Relaxed point defects in CuZn2GaS4 (I-4)

Each is one defect in a periodic cell, named by the atoms that it adds and removes. Nearby atoms may have rearranged, and its site needn't be the most stable one. Unless it was free, the lattice is the bulk crystal's, which may come from another functional.

Ga in place of one Zn atom (Cu6Ga7S24Zn11, charge -1), relaxed in r2SCAN:
48
Lattice="2.6687 -8.006 -5.3526 2.6687 8.006 -5.3526 8.006 -2.6687 5.3526" pbc="T T T"
Zn 5.331 -2.691 -8.027
Ga 8.032 -0.052 -7.991
S 6.78 -4.04 -6.762
S 9.353 -1.366 -6.683
S 3.935 -1.304 -6.748
S 6.834 1.124 -6.541
S 3.664 4.155 -6.446
Zn 5.415 -5.376 -5.426
Cu 8.014 -2.682 -5.374
Cu 8.026 2.641 -5.354
Cu 13.319 -2.629 -5.307
Zn 5.349 -0.108 -5.346
Zn 10.668 -0.025 -5.293
Zn 5.277 5.347 -5.35
S 4.279 -3.693 -4.434
S 6.678 3.966 -4.084
S 6.667 -6.751 -4.035
S 9.323 -3.984 -4.011
S 6.763 -1.354 -3.988
S 12.026 -1.316 -3.976
S 4.019 1.311 -4.033
S 9.36 1.397 -3.979
S 3.997 6.728 -3.987
Ga 5.373 -2.679 -2.759
Zn 7.984 -5.362 -2.692
Ga 10.686 -2.626 -2.733
Zn 2.657 -0.03 -2.689
Zn 8.047 0.019 -2.655
Ga 5.379 2.646 -2.747
Zn 7.982 5.323 -2.703
Ga 10.611 2.719 -2.601
Ga 2.919 -4.996 -2.495
S 6.608 -4.022 -1.36
S 4.024 -1.406 -1.372
S 9.321 -6.709 -1.325
S 9.352 -1.387 -1.321
S 1.294 1.32 -1.342
S 6.637 1.337 -1.34
S 9.309 4.063 -1.298
Cu 10.567 -5.283 -0.081
Cu 5.314 -0.043 -0.054
Zn 7.972 -2.705 -0.007
Zn 7.995 2.666 0.012
Cu 10.583 -0.107 0.084
S 9.302 -4.064 1.346
S 6.653 -1.312 1.316
S 9.28 1.274 1.377
Ga 7.965 -0.022 2.697
